Relaxed structures: amorphous Fe67Co13Hf13B7

A learned potential made each cell by melting and quenching, and DFT then relaxed it at 0 K.

A cell of the glass, with its volume free (7 B, 13 Co, 67 Fe and 13 Hf atoms), relaxed in r2SCAN:
100
Lattice="10.7803 0 0 0 10.7803 0 0 0 10.7803" pbc="T T T"
Fe 7.16 6.782 0.173
Fe 0.438 6.882 0.183
B 5.983 10.185 0.176
Fe 5.67 4.952 0.257
Co 9.626 10.747 0.549
Fe 4.463 0.59 0.604
Fe 10.711 4.366 0.702
Fe 8.988 2.335 0.775
Hf 2.895 5.495 0.849
Fe 6.782 1.197 0.945
Hf 4.833 8.099 1.149
Co 7.556 9.319 1.074
Fe 2.455 1.42 1.433
Co 1.924 8.195 1.409
Fe 9.232 6.32 1.587
Fe 6.796 3.419 1.718
Fe 4.381 3.084 1.813
B 7.282 5.463 1.792
B 8.674 4.246 1.974
Fe 0.722 10.46 2.041
Fe 10.26 8.42 2.103
Fe 1.688 3.475 2.181
Fe 3.226 9.995 2.173
Co 10.663 1.923 2.44
Fe 5.34 5.85 2.464
Co 0.824 6.134 2.496
B 4.238 1.03 2.637
Fe 5.781 10.214 2.555
Hf 8.668 0.074 2.926
Fe 3.038 7.155 3.126
Hf 7.387 7.752 3.061
Fe 10.301 4.323 3.157
Fe 8.347 2.686 3.477
Fe 3.225 4.885 3.501
Fe 6.064 1.559 3.569
Co 8.001 5.205 3.786
Fe 1.535 0.937 3.851
Fe 3.502 2.525 3.926
B 0.919 7.6 3.876
Fe 2.08 9.235 4.021
Fe 4.741 8.687 4.197
Hf 5.774 4.033 4.272
Fe 3.845 0.174 4.546
Fe 9.723 6.783 4.477
Fe 10.509 9.457 4.5
Fe 1.198 3.311 4.616
Co 5.204 6.49 4.718
B 7.615 1.073 4.992
Fe 1.146 5.69 4.952
Fe 9.773 4.211 5.425
Fe 8.338 9.851 5.428
Fe 3.043 7.23 5.482
Hf 10.049 1.536 5.562
Fe 6.05 10.337 5.612
Fe 7.584 3.02 5.727
Fe 7.015 7.771 5.702
B 3.235 9.306 5.763
Fe 5.11 1.81 5.922
Co 2.38 1.857 5.998
Hf 3.409 4.359 5.996
Co 0.737 7.972 6.036
Fe 1.453 10.514 5.972
Fe 7.883 5.493 6.358
Fe 9.188 7.648 6.934
Fe 10.57 5.686 7.009
Co 5.537 5.751 6.979
Fe 3.581 0.079 7.128
Fe 7.804 1.061 7.177
Hf 4.855 8.296 7.311
Fe 1.138 3.661 7.355
Co 2.128 6.343 7.41
Fe 5.909 3.338 7.507
Fe 7.522 9.458 7.648
Hf 10.186 9.997 7.608
Fe 8.782 3.506 7.696
Fe 2.18 9.014 7.765
Fe 3.542 2.402 7.978
Fe 1.155 1.309 8.132
Co 7.233 7.141 8.199
Fe 0.37 7.578 8.55
Hf 5.615 0.577 8.634
Hf 3.841 4.877 8.798
Fe 6.852 4.991 8.896
Fe 9.553 1.419 9.001
Fe 9.275 5.833 9.011
Co 10.428 3.512 9.343
Fe 1.149 5.326 9.307
Fe 5.101 6.861 9.607
Fe 6.382 8.781 9.629
Fe 2.923 0.887 9.682
Fe 7.31 2.598 9.663
Fe 2.669 7.39 9.653
Fe 3.946 9.454 9.729
Fe 7.861 0.007 9.779
Hf 9.081 8.339 10.03
Fe 2.147 3.174 10.132
Fe 4.795 2.765 10.212
Hf 1.18 9.697 10.269
Fe 0.512 1.586 10.761
Fe 8.271 4.574 10.755

A cell of the glass, with its volume free (7 B, 13 Co, 67 Fe and 13 Hf atoms), relaxed in r2SCAN:
100
Lattice="10.7825 0 0 0 10.7825 0 0 0 10.7825" pbc="T T T"
Hf 6.55 2.252 0.215
Fe 1.19 7.405 0.176
Co 8.999 5.11 0.338
Fe 3.325 3.029 0.41
Fe 4.95 4.905 0.501
Hf 7.166 9.715 0.493
Hf 0.693 4.221 0.595
Co 5.942 7.209 0.637
Co 9.985 8.61 0.678
Co 9.343 2.557 0.773
Fe 3.479 7.065 0.797
Fe 1.997 9.766 0.837
Fe 1.216 1.33 0.96
Hf 4.141 0.867 1.448
Fe 7.098 4.559 1.441
Co 8.681 0.641 1.734
B 1.718 6.357 1.88
Fe 10.397 6.555 1.887
Fe 3.136 4.888 2.007
Co 7.924 6.658 2.19
Fe 10.765 10.391 2.266
Hf 4.045 8.816 2.369
Fe 9.406 4.42 2.504
Fe 5.193 3.271 2.604
Fe 6.571 0.326 2.71
Fe 2.485 2.75 2.688
Fe 1.258 8.357 2.715
Fe 7.715 2.58 2.908
Fe 6.478 8.583 2.955
Hf 5.363 6.024 3.082
Fe 2.166 0.153 3.175
Hf 10.629 2.162 3.16
Fe 1.058 4.866 3.299
Hf 9.091 8.668 3.308
B 9.323 6.185 3.744
Fe 2.845 6.724 3.732
Fe 7.609 4.819 3.994
Fe 4.583 10.614 3.99
B 3.261 4.309 4.131
Fe 8.776 0.4 4.201
Fe 4.056 2.08 4.46
Co 0.224 7.198 4.532
Fe 0.41 9.812 4.752
Co 7.033 9.758 4.848
Fe 6.433 1.387 4.884
Fe 1.543 3.02 4.947
Fe 10.084 4.502 4.886
Fe 2.736 9.043 4.932
Fe 5.719 3.774 5.038
Fe 7.594 7.147 5.041
Fe 5.035 8.085 5.005
Fe 8.426 2.596 5.242
Fe 2.396 0.741 5.531
Co 4.32 5.705 5.453
Fe 1.731 5.499 5.596
Fe 10.54 1.153 5.706
B 3.024 7.178 5.8
Fe 9.349 8.865 6.263
Fe 3.272 3.484 6.431
Hf 4.944 10.488 6.498
Fe 10.199 6.415 6.594
Fe 8.043 0.287 6.73
Hf 8.01 4.778 6.666
Fe 1.297 7.937 6.805
Fe 0.425 4.038 6.945
Fe 6.012 6.704 7.011
Co 6.85 8.91 6.987
Fe 5.272 4.541 7.306
Fe 4.036 8.135 7.291
Fe 1.314 1.702 7.447
Fe 2.34 10.077 7.439
Fe 9.444 2.386 7.475
Fe 3.097 5.763 7.601
Hf 6.458 2.327 7.725
Co 8.227 7.225 7.836
Fe 10.303 10.674 7.826
Fe 3.724 1.51 7.859
Fe 9.464 5.51 8.818
Fe 0.929 5.865 8.753
Fe 10.427 8.004 8.785
Fe 8.472 9.414 8.85
Fe 1.986 3.531 8.89
Fe 6.266 10.758 8.909
B 10.675 3.835 8.954
Fe 2.436 7.811 9.069
Fe 4.402 3.529 9.192
Fe 6.311 8.145 9.174
Fe 8.369 0.99 9.297
Co 4.557 6.615 9.299
Hf 6.759 5.266 9.428
Fe 8.673 3.38 9.468
Fe 1.112 10.003 9.454
Fe 0.059 1.879 9.575
B 4.704 1.401 9.702
Co 2.546 1.188 9.807
Hf 4.095 9.669 9.793
Fe 2.817 5.353 10.194
B 10.289 6.525 10.442
Fe 8.31 7.278 10.506
Fe 10.018 10.747 10.666

A cell of the glass, with its volume free (7 B, 13 Co, 67 Fe and 13 Hf atoms), relaxed in r2SCAN:
100
Lattice="10.7887 0 0 0 10.7887 0 0 0 10.7887" pbc="T T T"
B 8.079 5.154 0.126
Hf 2.658 5.917 0.123
Fe 10.428 1.137 0.213
B 8.804 6.702 0.17
Fe 1.696 2.236 0.281
Fe 9.091 3.443 0.414
Fe 8.631 10.281 0.467
Co 6.445 0.45 0.636
Co 3.875 3.479 0.694
Hf 5.708 5.294 0.884
Hf 6.815 8.248 1.018
Fe 1.826 10.679 0.988
B 5.042 1.831 1.229
Fe 6.843 2.913 1.224
Fe 9.545 8.17 1.261
Fe 10.564 5.599 1.361
Fe 4.24 7.671 1.372
B 0.011 3.093 1.455
Co 1.731 4.082 1.822
Fe 1.366 8.12 1.824
Fe 4.038 9.981 1.9
Fe 8.171 5.825 2.045
Fe 3.156 1.619 2.113
Hf 8.934 1.561 2.422
Fe 10.549 10.107 2.363
Fe 3.486 5.552 2.584
Fe 0.859 1.622 2.752
Fe 8.158 9.528 2.938
Hf 6.069 0.557 3.225
Hf 4.963 3.457 3.261
Fe 7.733 3.824 3.327
Co 10.221 4.192 3.281
Co 5.756 6.27 3.255
Fe 9.847 7.259 3.314
B 7.535 7.485 3.327
Fe 2.083 10.339 3.479
Fe 1.287 6.059 3.56
Co 5.884 8.749 3.669
Fe 2.152 3.416 3.894
Hf 3.292 7.958 3.867
B 0.242 0.122 4.349
Fe 3.691 1.486 4.293
Fe 8.052 5.889 4.507
Fe 0.498 8.696 4.721
Fe 9.014 10.646 4.832
Fe 4.171 10.223 4.947
Fe 7.742 2.036 4.973
Fe 3.86 5.512 4.995
Fe 8.427 8.258 5.109
Hf 10.41 2.356 5.23
Fe 6.186 4.366 5.382
Fe 10.334 6.363 5.411
Co 1.222 4.639 5.51
Fe 6.217 7.079 5.484
Fe 1.841 0.879 5.552
Fe 5.564 1.845 5.82
Fe 3.464 3.254 5.876
Fe 8.776 4.234 5.86
Fe 1.975 6.885 6.073
Hf 6.448 10.072 6.141
Co 4.343 8.262 6.165
Fe 2.262 9.41 6.347
Fe 10.703 10.69 6.616
Fe 1.37 2.691 7.033
Co 3.704 1.005 7.069
Fe 8.308 0.803 7.187
Fe 8.701 6.718 7.214
Fe 8.743 9.261 7.202
Co 2.837 4.959 7.297
Fe 7.397 2.863 7.367
Fe 10.703 4.888 7.392
Fe 6.801 5.36 7.364
Fe 4.648 6.377 7.413
Fe 5.14 3.52 7.54
Hf 0.213 8.114 7.789
B 8.637 4.566 7.858
Fe 6.591 8.07 7.909
Fe 4.286 9.632 8.135
Fe 2.804 7.683 8.345
Fe 5.78 0.997 8.373
Hf 9.989 2.542 8.53
Hf 1.662 0.171 8.757
Co 1.416 5.847 8.766
Hf 2.978 3.064 8.985
Fe 9.674 10.607 8.952
Co 7.182 10.021 9.135
Fe 4.848 5.013 9.284
Fe 9.513 5.516 9.394
Co 7.42 3.968 9.462
Fe 7.102 6.447 9.514
Fe 8.847 8.28 9.555
Fe 4.87 7.399 9.791
Fe 7.939 1.533 9.937
Fe 5.578 2.643 10.004
Fe 0.513 4.143 10.28
Fe 0.257 7.116 10.363
Fe 2.696 8.846 10.438
Fe 5.087 9.687 10.362
Fe 3.825 0.856 10.452
Fe 0.175 9.471 10.576

A cell of the glass, with its volume free (7 B, 13 Co, 67 Fe and 13 Hf atoms), relaxed in r2SCAN:
100
Lattice="10.7854 0 0 0 10.7854 0 0 0 10.7854" pbc="T T T"
Fe 5.21 1.447 0.066
Co 6.783 3.176 0.147
Fe 2.357 8.442 0.066
Hf 7.019 7.387 0.205
Co 3.919 10.161 0.217
Co 0.24 3.327 0.323
Fe 4.205 3.495 0.427
B 0.04 9.192 0.407
B 9.017 4.073 0.739
Fe 0.083 5.524 1.017
Fe 4.412 7.383 1.038
Fe 8.278 9.932 1.039
Co 9.554 7.743 1.123
Co 1.597 10.48 1.055
Fe 6.128 5.141 1.422
Fe 8.982 1.882 1.457
B 4.914 0.259 1.802
Co 6.802 1.006 1.754
Fe 8.437 5.757 1.838
Fe 2.095 3.631 1.917
Fe 2.038 6.752 1.901
Fe 3.196 1.297 2.04
Fe 0.739 1.677 2.045
Fe 3.88 5.185 2.039
Fe 5.953 9.257 2.074
Co 0.71 8.531 2.312
Fe 10.208 10.41 2.271
Fe 7.567 3.557 2.353
Fe 5.158 2.665 2.525
Hf 3.291 9.262 2.875
Hf 10.14 3.909 2.981
Co 5.861 6.918 2.952
Fe 10.298 6.63 3.278
Hf 8.13 8.153 3.283
Fe 8.114 0.03 3.407
Fe 1.545 5.255 3.703
Fe 9.752 1.543 3.862
Fe 5.928 4.772 3.931
Fe 3.542 6.673 3.889
Fe 1.348 0.183 3.957
Hf 5.649 0.19 4.154
Fe 3.599 4.107 4.164
Fe 7.236 2.45 4.277
Fe 8.295 5.398 4.422
Fe 3.478 1.607 4.468
Fe 1.274 7.588 4.553
Co 5.428 8.436 4.587
Co 9.911 9.827 4.689
B 5.206 2.792 4.767
Hf 1.346 2.816 5.154
Fe 10.488 5.24 5.387
Co 3.487 10.255 5.364
Fe 9.666 7.567 5.604
Fe 9.048 3.155 5.661
Co 7.133 6.964 5.719
Fe 7.672 9.353 5.688
Fe 4.889 6.255 5.775
Fe 7.996 0.901 5.936
Fe 10.511 0.93 5.972
Co 3.224 7.868 6.053
Fe 3.888 3.475 6.418
Hf 1.326 9.532 6.443
Fe 5.552 1.499 6.5
Hf 6.501 4.187 6.506
Hf 1.963 5.604 6.51
Fe 3.179 1.171 7.11
Hf 5.261 9.077 7.06
Fe 8.905 5.524 7.241
Fe 10.674 3.49 7.316
Fe 9.654 9.867 7.361
B 8.538 3.523 7.727
Fe 8.204 7.94 7.666
Fe 10.638 7.319 7.862
Fe 0.947 1.022 7.981
Fe 9.299 1.549 7.99
Fe 4.162 5.592 7.952
Fe 2.196 3.406 8.116
Fe 6.322 6.619 8.101
Fe 7.404 10.454 8.091
Fe 6.977 2.231 8.3
Fe 2.375 7.595 8.398
Fe 5.078 0.541 8.69
Fe 3.001 9.992 8.707
Fe 4.679 3.141 8.767
B 6.754 8.607 8.934
Fe 7.266 4.634 9.135
Fe 0.275 4.989 9.086
Fe 0.703 9.448 9.133
B 0.355 2.677 9.157
Fe 4.575 7.971 9.479
Fe 9.087 3.147 9.719
Fe 9.034 8.919 9.717
Fe 9.083 6.079 9.851
Fe 5.187 5.448 10.087
Fe 7.675 0.984 10.18
Hf 2.47 1.671 10.163
Fe 0.392 7.279 10.238
Hf 2.598 5.479 10.262
Hf 10.313 0.664 10.367
Fe 6.212 9.886 10.45
